Relaxed structures: amorphous Ge40Te43S17

A learned potential made each cell by melting and quenching, and DFT then relaxed it at 0 K.

A cell of the glass, with its volume free (40 Ge, 17 S and 43 Te atoms), relaxed in r2SCAN+rVV10:
100
Lattice="14.491 0 0 0 14.491 0 0 0 14.491" pbc="T T T"
Te 11.127 7.342 0.223
Te 9.008 0.973 0.425
Ge 3.362 1.659 0.447
Te 2.761 4.198 0.538
S 1.303 0.844 0.628
Te 0.204 6.797 0.572
Ge 8.244 12.789 1.043
Ge 9.111 9.054 1.081
Te 12.065 3.171 1.461
S 2.249 9.646 1.658
Ge 0.736 11.771 1.725
Te 5.082 0.561 2.132
Te 6.197 10.715 2.201
Ge 10.489 5.548 2.348
Te 13.24 14.178 2.473
Ge 1.616 7.646 2.581
Te 14.457 3.801 2.83
Te 7.649 6.686 2.839
Ge 1.063 1.198 2.955
Te 6.253 2.897 2.961
Te 3.907 6.489 3.124
Te 9.977 12.339 3.106
Ge 5.762 8.445 3.528
S 13.742 10.598 3.452
Ge 4.061 12.105 3.455
Ge 11.654 1.562 3.628
S 11.951 6.775 3.633
Te 9.445 0.266 4.253
S 0.532 7.496 4.577
S 3.129 10.334 4.617
Ge 13.392 12.563 4.573
Te 6.219 12.619 5.197
Te 9.799 3.896 5.271
Ge 8.019 5.81 5.298
Ge 5.81 2.657 5.543
Ge 0.187 9.72 5.483
Ge 11.699 5.769 5.617
S 0.886 13.131 5.612
Te 1.844 4.21 5.663
Ge 2.693 6.795 5.699
S 5.785 8.669 5.811
Te 12.997 1.761 5.898
S 3.996 1.389 6.005
Ge 13.68 4.297 6.167
S 12.403 9.502 6.344
S 9.029 7.523 6.444
Te 5.771 5.109 6.48
Ge 4.486 10.659 6.456
Ge 12.372 11.66 6.737
S 7.233 1.487 6.86
Ge 5.537 14.476 6.907
Ge 7.699 9.337 7.153
Te 9.995 12.291 7.484
Ge 0.136 12.396 7.591
Ge 11.077 7.03 7.856
Te 1.699 10.452 8.399
S 13.587 4.532 8.451
Ge 14.073 6.888 8.541
Ge 1.636 3.783 8.756
Te 10.913 1.943 8.935
S 10.097 5.32 9.112
Te 2.36 6.413 9.111
Te 4.93 13.296 9.093
Te 4.479 3.115 9.225
Te 5.966 8.749 9.338
Te 0.098 14.381 9.26
Ge 10.624 13.893 9.43
Te 9.953 9.033 9.975
Ge 7.829 10.67 10.023
Ge 3.261 0.632 10.157
Te 6.576 6.153 10.338
Ge 12.651 13.141 10.621
Ge 9.144 6.626 10.675
Te 12.961 10.517 10.796
Ge 1.065 10.904 10.906
Te 8.64 13.538 11.054
Te 7.631 3.161 11.194
Te 13.379 7.223 11.159
Ge 10.147 2.53 11.348
Te 1.117 3.315 11.609
Ge 3.719 3.452 11.659
Ge 1.393 6.26 11.709
Te 1.803 13.191 12.024
Te 2.478 9.087 12.164
Te 11.915 4.1 12.414
Ge 7.724 10.455 12.493
Ge 10.14 0.49 12.668
Te 4.631 1.165 12.659
Ge 9.958 5.773 12.935
Te 12.644 14.335 12.93
S 6.022 11.823 13.009
Te 4.638 5.345 13.225
Te 7.326 8.162 13.714
Ge 7.078 3.164 13.863
Te 9.83 11.268 13.912
Ge 4.822 10.231 14.158
Ge 0.922 9.204 14.299
S 8.616 4.793 14.436
S 13.966 10.848 14.428
Te 3.055 12.397 14.421

A cell of the glass, with its volume free (40 Ge, 17 S and 43 Te atoms), relaxed in r2SCAN+rVV10:
100
Lattice="14.5593 0 0 0 14.5593 0 0 0 14.5593" pbc="T T T"
Te 10.548 5.665 0.041
S 3.773 5.312 0.148
Ge 2.929 11.129 0.073
Te 12.563 12.593 0.32
Ge 4.926 1.096 0.375
Ge 13.443 10.157 0.622
Te 6.362 13.613 1.065
S 0.997 10.093 1.258
Te 13.842 1.495 1.512
Ge 11.697 8.618 1.654
S 7.782 7.383 1.797
Ge 6.31 9.07 1.82
Ge 0.04 13.42 1.922
Te 3.797 8.328 2.064
Ge 11.27 2.455 2.186
Te 3.47 1.613 2.489
S 12.521 4.504 2.497
Te 7.639 2.891 2.637
Te 9.806 13.512 2.596
Ge 7.6 0.291 2.982
Te 1.949 4.79 3.231
Ge 14.274 3.377 3.309
Te 3.208 11.94 3.415
S 6.791 10.317 3.614
Te 13.855 7.216 3.773
Te 10.862 10.061 3.87
Ge 4.097 14.288 4.159
Te 9.954 5.93 4.347
Te 13.544 13.299 4.477
Te 5.568 6.132 4.647
Ge 4.726 9.94 4.63
Ge 5.368 3.376 4.845
Te 0.527 9.554 4.817
Ge 11.121 14.129 4.774
Te 11.054 2.132 4.949
Ge 11.633 7.812 5.008
Te 6.45 14.177 5.255
Ge 7.828 6.677 5.709
Ge 1.689 4.294 5.782
Ge 12.647 11.048 5.843
Te 2.148 0.095 5.888
Te 14.005 2.91 5.886
Ge 2.207 11.898 6.029
Te 7.464 2.766 6.593
Te 10.158 12.519 6.709
S 3.636 3.575 6.795
Te 8.001 8.938 6.992
Te 4.683 11.309 7.049
Ge 0.238 8.372 7.172
Te 1.734 6.297 7.42
Ge 8.084 5.099 7.515
Te 12.165 8.397 7.528
Te 10.648 5.01 7.876
Ge 3.408 1.513 7.963
Ge 14.256 12.179 8.042
S 13.446 14.442 8.021
Ge 3.958 8.741 8.11
S 7.478 14.26 8.566
Ge 6.57 1.791 9.026
S 10.825 1.938 8.981
S 1.448 2.341 9.036
S 6.827 5.759 9.248
Te 1.507 9.361 9.248
Ge 11.042 12.579 9.237
Ge 7.653 7.837 9.368
Ge 0.318 0.508 9.618
S 12.794 11.291 9.652
Te 1.98 13.039 9.728
Ge 8.888 2.399 10.14
Ge 11.317 0.226 10.31
Te 9.056 11.272 10.333
Ge 10.522 5.448 10.412
Te 5.668 9.295 10.418
Ge 7.681 13.438 10.606
Te 9.895 7.949 10.743
Ge 4.218 0.786 10.772
Te 13.016 5.205 11.052
Te 2.114 6.057 11.202
S 9.192 4.108 11.6
Te 5.221 3.272 11.678
Te 13.419 0.641 11.772
Te 5.465 13.134 11.813
Ge 0.877 11.682 11.934
Te 9.263 0.474 12.059
S 2.687 10.294 12.44
Te 13.37 8.984 12.68
Ge 3.109 4.285 12.82
S 7.203 6.742 12.899
Ge 5.537 8.25 12.888
Ge 3.24 0.87 13.09
Ge 1.175 7.518 13.229
Ge 12.736 6.433 13.331
S 1.806 2.593 13.512
Te 1.566 13.555 13.89
Te 6.319 10.406 14.128
Ge 3.494 7.467 14.186
Ge 8.772 7.577 14.338
Te 10.129 9.798 14.261
Te 6.639 3.022 14.475
S 0.01 6.003 14.538

A cell of the glass, with its volume free (40 Ge, 17 S and 43 Te atoms), relaxed in r2SCAN+rVV10:
100
Lattice="14.4621 0 0 0 14.4621 0 0 0 14.4621" pbc="T T T"
S 11.845 4.568 0.013
Te 7.968 4.361 0.366
Ge 2.96 4.514 0.702
Ge 9.891 11.678 0.829
Te 12.379 12.827 0.941
S 2.02 6.517 1.084
Te 13.109 7.98 1.132
Te 1.651 10.278 1.163
Ge 2.546 12.759 1.198
Te 5.218 13.1 1.178
Ge 13.576 3.909 1.262
Ge 6.422 2.176 1.368
Te 5.532 9.976 1.527
S 9.513 8.048 1.602
Te 5.585 7.217 1.875
Ge 0.08 6.056 2.104
Te 10.388 1.608 2.294
Te 4.688 3.956 2.715
Ge 11.281 7.701 2.93
Te 0.896 13.867 2.947
Ge 7.879 7.26 2.958
Te 12.95 2.175 3.094
Te 8.256 4.67 3.217
Ge 13.624 11.645 3.174
Te 3.098 1.712 3.389
S 8.148 13.623 3.612
Ge 5.899 13.049 3.797
Ge 5.95 10.505 4.052
Ge 10.026 11.221 4.208
S 11.87 12.991 4.166
Te 11.3 5.549 4.302
S 11.749 9.449 4.313
Te 0.907 5.758 4.517
Te 7.822 8.892 5.009
Te 3.591 9.91 5.13
S 6.384 1.968 5.245
Ge 4.629 0.349 5.485
Ge 7.994 0.44 5.453
Ge 1.908 13.265 5.589
Ge 2.151 2.954 5.757
Ge 13.158 6.535 5.917
Te 10.294 1.366 6.221
Te 0.354 0.949 6.251
Te 4.933 6.274 6.259
Te 0.102 11.255 6.343
Ge 12.368 13.063 6.488
Ge 12.112 9.211 6.725
Ge 2.443 7.036 6.904
Te 10.205 11.346 6.967
S 12.924 4.559 7.172
Te 6.982 13.362 7.292
S 3.495 1.715 7.43
Te 8.308 4.504 7.471
Ge 4.106 10.498 7.644
Te 9.904 7.689 8.03
S 1.976 4.967 8.104
Ge 5.819 4.944 8.262
Te 6.6 9.96 8.317
Te 3.342 12.873 8.377
Ge 9.18 2.135 8.497
Ge 5.113 2.561 8.721
S 14.005 7.521 8.691
Ge 14.268 5.284 8.759
Ge 0.913 11.843 9.041
Ge 7.031 0.835 9.078
Te 2.827 8.736 9.235
Te 14.393 14.331 9.555
Ge 9.369 5.543 9.842
Ge 5.334 8.329 9.914
Te 11.042 3.221 9.959
Te 12.77 10.51 10.005
Te 10.556 13.593 10.044
Ge 10.543 9.084 10.132
S 5.977 6.167 10.203
Ge 2.551 5.164 10.586
Te 3.475 2.467 10.766
Ge 13.446 8.102 10.786
S 6.661 14.015 10.931
Te 14.406 4.429 11.17
S 11.4 7.41 11.467
Ge 12.797 13.771 11.545
Te 7.66 3.434 11.612
Ge 8.541 12.939 11.617
Ge 9.1 10.409 11.711
Te 2.405 11.626 11.856
Ge 10.292 1.471 12.288
Te 5.359 9.435 12.289
Ge 5.278 3.25 12.501
Te 0.752 7.789 12.63
S 12.547 1.107 12.827
Te 7.843 8.481 12.953
Ge 12.865 11.712 13.037
Te 4.308 5.548 13.205
Ge 0.599 10.345 13.249
S 10.809 10.543 13.315
Te 1.821 13.867 13.372
S 5.019 1.697 14.042
Te 8.776 13.886 14.028
Te 1.133 2.78 14.432
Ge 10.287 2.92 14.458

A cell of the glass, with its volume free (40 Ge, 17 S and 43 Te atoms), relaxed in r2SCAN+rVV10:
100
Lattice="14.4921 0 0 0 14.4921 0 0 0 14.4921" pbc="T T T"
Ge 13.343 0.515 0.123
Te 14.241 10.715 0.205
Ge 4.638 13.463 0.422
S 11.375 1.406 0.66
Ge 3.207 8.664 1.001
Ge 9.421 8.137 1.079
Ge 12.69 8.89 1.213
Ge 1.582 6.773 1.471
S 7.959 0.822 1.73
Te 5.679 8.052 1.694
Ge 5.005 5.576 2.014
Ge 8.728 13.216 1.984
S 14.034 14.122 2.064
S 10.829 9.589 2.268
Ge 12.485 12.363 2.297
Te 13.748 3.794 2.534
Te 2.543 10.636 2.463
Te 6.757 11.521 2.456
Te 3.806 0.515 2.716
Te 6.874 4.003 2.93
Ge 11.925 1.392 3.009
Te 14.201 7.757 3.039
Te 2.716 5.094 3.113
Te 10.2 3.435 3.576
Ge 12.097 5.789 3.647
Ge 5.292 13.3 3.949
Te 10.437 13.673 3.934
Ge 4.695 10.117 4.085
Te 13.775 11.323 4.418
Ge 4.55 2.184 4.881
S 7.901 6.926 5.073
S 3.881 8.314 5.192
Ge 0.926 13.649 5.218
Ge 7.335 4.819 5.393
S 4.113 12.025 5.355
Ge 11.343 10.833 5.486
Te 6.535 0.391 5.703
Te 13.715 5.124 5.74
Te 13.152 0.714 5.782
Te 7.567 10.243 5.883
Te 11.243 8.166 6.036
Te 9.312 3.131 6.23
Te 2.394 1.589 6.457
Te 5.331 4.511 7.031
Te 0.928 8.925 7.13
Ge 13.409 7.302 7.2
Ge 7.563 7.887 7.161
Ge 4.889 7.97 7.152
S 1.22 12.627 7.335
Ge 5.335 13.616 7.7
Ge 12.112 13.856 7.812
Ge 10.492 5.05 7.896
Ge 6.428 11.379 7.888
Te 12.019 11.303 7.961
Ge 2.822 14.022 7.964
Te 1.917 4.744 8.167
S 10.133 0.294 8.254
Ge 2.69 7.275 8.252
S 4.602 10.058 8.398
Te 12.452 3.236 8.539
Ge 6.676 5.13 9.31
Te 6.431 0.647 9.517
Te 8.831 3.706 9.553
S 13.229 14.487 9.619
Te 8.213 11.332 9.766
Te 13.244 7.186 9.879
Te 9.519 7.901 9.851
Ge 11.279 1.202 10.11
Te 2.506 0.377 10.425
Ge 6.944 7.456 10.379
Ge 13.356 4.662 10.552
Ge 5.181 9.334 10.617
Te 1.277 10.929 10.551
Te 1.406 4.075 10.76
Te 3.259 7.395 10.787
Te 5.154 3.791 10.996
Ge 6.979 13.178 11.097
S 11.607 10.736 11.516
Ge 2.688 12.668 11.735
Ge 1.304 8.816 12.248
Ge 10.271 9.036 12.158
Te 5.199 11.857 12.527
Te 8.986 14.184 12.561
Te 12.04 3.861 12.667
S 7.037 6.998 12.651
S 13.007 13.737 12.787
Ge 6.233 4.938 13.024
Te 4.984 1.164 13.375
S 3.3 9.401 13.408
Ge 12.128 11.775 13.472
Te 8.413 3.718 13.825
Te 8.361 10.1 13.753
Te 11.587 7.342 13.869
Te 0.985 1.944 13.988
S 0.714 6.01 14.028
Ge 7.411 1.331 14.101
Te 2.039 13.302 14.152
Ge 14.048 4.096 14.439
S 4.488 4.831 14.44
Ge 9.789 12.283 14.367

A cell of the glass, with its volume free (40 Ge, 17 S and 43 Te atoms), relaxed in r2SCAN+rVV10:
100
Lattice="14.4583 0 0 0 14.4583 0 0 0 14.4583" pbc="T T T"
Ge 8.57 2.876 0.114
S 3.696 2.638 0.413
Ge 2.968 13.226 0.36
Te 12.066 10.994 0.734
Ge 4.04 4.814 0.757
Ge 2.525 10.762 0.795
Ge 5.97 11.302 0.78
S 9.85 14.353 1.033
S 13.541 0.067 1.189
Ge 0.827 3.924 1.339
Ge 13.172 8.552 1.323
Te 8.825 8.02 1.421
S 2.186 5.725 1.666
Ge 11.251 6.617 1.683
Ge 11.787 3.187 2.103
S 4.35 10.535 2.133
Te 9.388 4.227 2.418
S 13.428 4.732 2.433
Ge 10.379 12.537 2.402
Te 6.377 1.511 2.634
Te 5.909 4.907 2.581
Te 0.945 9.586 2.584
Te 7.83 11.506 2.645
Te 2.579 14.138 2.822
Ge 1.683 2.186 3.013
Ge 12.728 1.072 3.058
Te 5.506 7.644 3.235
Te 13.967 11.771 3.939
Ge 5.562 13.172 3.913
Ge 9.406 8.348 3.986
Ge 8.605 2.15 4.159
S 11.153 6.944 4.205
Ge 12.517 9.11 4.308
S 14.392 1.696 4.393
S 10.437 10.256 4.525
Te 11.638 13.812 4.759
Ge 5.263 2.241 4.912
Te 2.938 3.467 4.955
Te 7.256 7.699 5.324
Te 11.251 3.708 5.602
Te 0.395 6.037 5.631
S 5.805 0.163 5.859
Te 7.171 3.668 5.899
Te 5.717 11.228 5.902
Te 2.323 9.732 6.121
S 13.055 9.021 6.592
Ge 14.445 10.981 6.562
Te 2.121 13.803 6.617
Ge 11.588 1.326 6.704
Ge 13.078 4.867 7.161
Ge 4.575 13.133 7.166
Te 9.084 0.774 7.401
Te 4.196 5.953 7.413
Ge 11.043 9.998 7.469
Ge 0.252 2.999 7.793
Ge 1.682 6.226 7.905
Te 9.466 6.698 7.867
Te 12.227 12.412 8.161
S 4.164 2.138 8.37
Ge 2.096 1.243 8.488
Te 8.157 11.219 8.619
Ge 2.438 9.533 8.695
Ge 9.855 13.181 8.801
Ge 11.949 6.591 8.88
Te 12.745 1.6 9.129
Ge 10.462 3.18 9.324
S 1.129 4.521 9.33
S 1.01 7.875 9.3
Ge 3.994 4.196 9.538
Te 6.901 4.296 9.721
Te 5.148 13.177 9.74
Te 4.695 8.975 9.806
Ge 7.052 1.523 9.944
Te 11.935 9.177 9.97
Te 8.193 7.381 10.208
Te 1.279 11.384 10.243
Ge 2.581 13.746 10.175
Ge 9.342 9.712 10.426
Te 11.911 4.933 10.927
S 9.381 1.869 11.1
Ge 9.877 14.107 11.11
Ge 3.884 10.745 11.662
Te 12.206 13.554 12.159
Ge 6.442 4.155 12.278
Te 5.961 1.589 12.434
Te 7.889 13.205 12.547
Ge 2.894 2.87 12.634
Ge 8.66 10.708 12.598
Te 1.908 0.009 12.749
Te 4.359 5.737 12.768
Te 11.172 7.258 13.023
Te 0.378 3.733 13.298
Te 13.913 8.087 13.273
Te 6.366 9.566 13.265
Te 2.567 8.983 13.403
S 8.129 4.905 13.502
Te 11.348 2.914 13.92
Ge 10.21 9.515 14.144
Ge 11.704 0.348 14.359
S 5.196 13.254 14.441

A cell of the glass, with its volume free (40 Ge, 17 S and 43 Te atoms), relaxed in r2SCAN+rVV10:
100
Lattice="14.4372 0 0 0 14.4372 0 0 0 14.4372" pbc="T T T"
Ge 4.182 8.436 0.045
S 6.389 8.22 0.109
Ge 9.482 0.736 0.24
Te 6.519 13.162 0.181
Ge 6.511 5.89 0.465
Te 9.434 5.985 0.784
Ge 5.464 1.193 0.942
Ge 1.421 5.342 0.889
Ge 11.645 12.848 1.018
Ge 13.27 1.731 1.085
Te 13.329 6.146 1.203
Te 2.533 11.953 1.525
Te 8.989 9.915 1.674
Te 7.869 2.394 1.792
Te 2.481 1.588 1.853
Ge 11.603 9.637 1.984
S 10.891 0.196 2.11
Ge 3.289 9.56 2.11
Ge 5.015 12.432 2.461
S 12.535 11.562 2.635
S 1.41 8.563 2.841
S 2.474 4.993 2.876
Ge 9.202 7.585 2.864
Te 13.201 3.685 3.06
Te 5.71 5.536 3.215
Te 4.599 0.435 3.565
Ge 0.83 2.177 3.863
Te 11.656 7.803 3.885
Te 5.252 9.776 3.851
Ge 2.247 6.892 4.097
Ge 8.232 1.294 4.193
Te 7.796 13.158 4.196
Ge 7.903 6.165 4.327
Te 14.113 14.333 4.475
S 9.573 4.663 4.562
Ge 4.048 8.041 5.41
Te 10.501 1.516 5.515
S 2.237 2.733 5.495
Te 6.557 2.728 5.731
S 9.361 10.381 5.68
Ge 10.18 12.773 5.707
Te 0.38 6.365 5.836
Te 13.574 10.646 5.851
Ge 11.355 9.181 6.427
Ge 9.048 3.521 6.461
Te 3.312 13.228 6.529
S 2.707 9.448 6.586
Te 7.876 7.158 6.72
Ge 6.795 13.485 6.8
Ge 14.031 0.419 7.019
S 6.193 11.246 7.056
Ge 1.546 4.17 7.202
Ge 5.352 6.97 7.236
Te 13.297 2.942 7.268
Te 4.523 4.574 7.629
Ge 1.063 8.264 7.808
Ge 8.467 10.735 7.783
S 8.921 13.031 7.796
Te 11.846 6.134 7.89
S 12.264 13.8 7.92
Ge 5.804 1.355 8.083
Ge 13.166 11.753 8.156
Ge 1.626 14.112 8.242
Ge 4.007 11.233 8.3
Ge 9.761 4.688 8.636
S 7.673 2 9.181
Te 11.162 10.449 9.185
Te 2.399 1.861 9.476
Te 2.58 6.494 9.467
Te 5.219 8.359 9.468
Ge 7.842 8.934 9.597
Te 0.839 12.063 9.733
S 10.558 2.975 9.942
Ge 12.786 3.037 9.891
Ge 8.733 6.509 10.115
Ge 12.406 6.726 10.364
Te 5.597 13.182 10.441
Te 13.612 9.043 10.66
S 13.589 1.171 10.853
Ge 3.992 0.693 11.173
Te 9.857 13.978 11.219
Te 13.977 4.875 11.295
Te 6.772 5.273 11.268
Ge 7.739 2.68 11.459
S 10.5 6.603 11.605
Te 8.077 10.413 11.744
Te 1.377 7.688 11.786
Ge 10.674 11.537 12.047
Ge 11.934 0.598 12.276
Te 5.172 2.604 12.454
Te 3.402 9.99 12.47
Ge 4.669 12.338 12.863
Te 2.616 13.957 13.013
Ge 9.829 8.318 13.637
Te 13.413 13.291 13.606
Te 11.34 2.704 13.796
Te 3.51 5.972 13.823
Te 0.993 3.013 14.142
Te 12.65 8.706 14.191
S 9.903 11.991 14.418
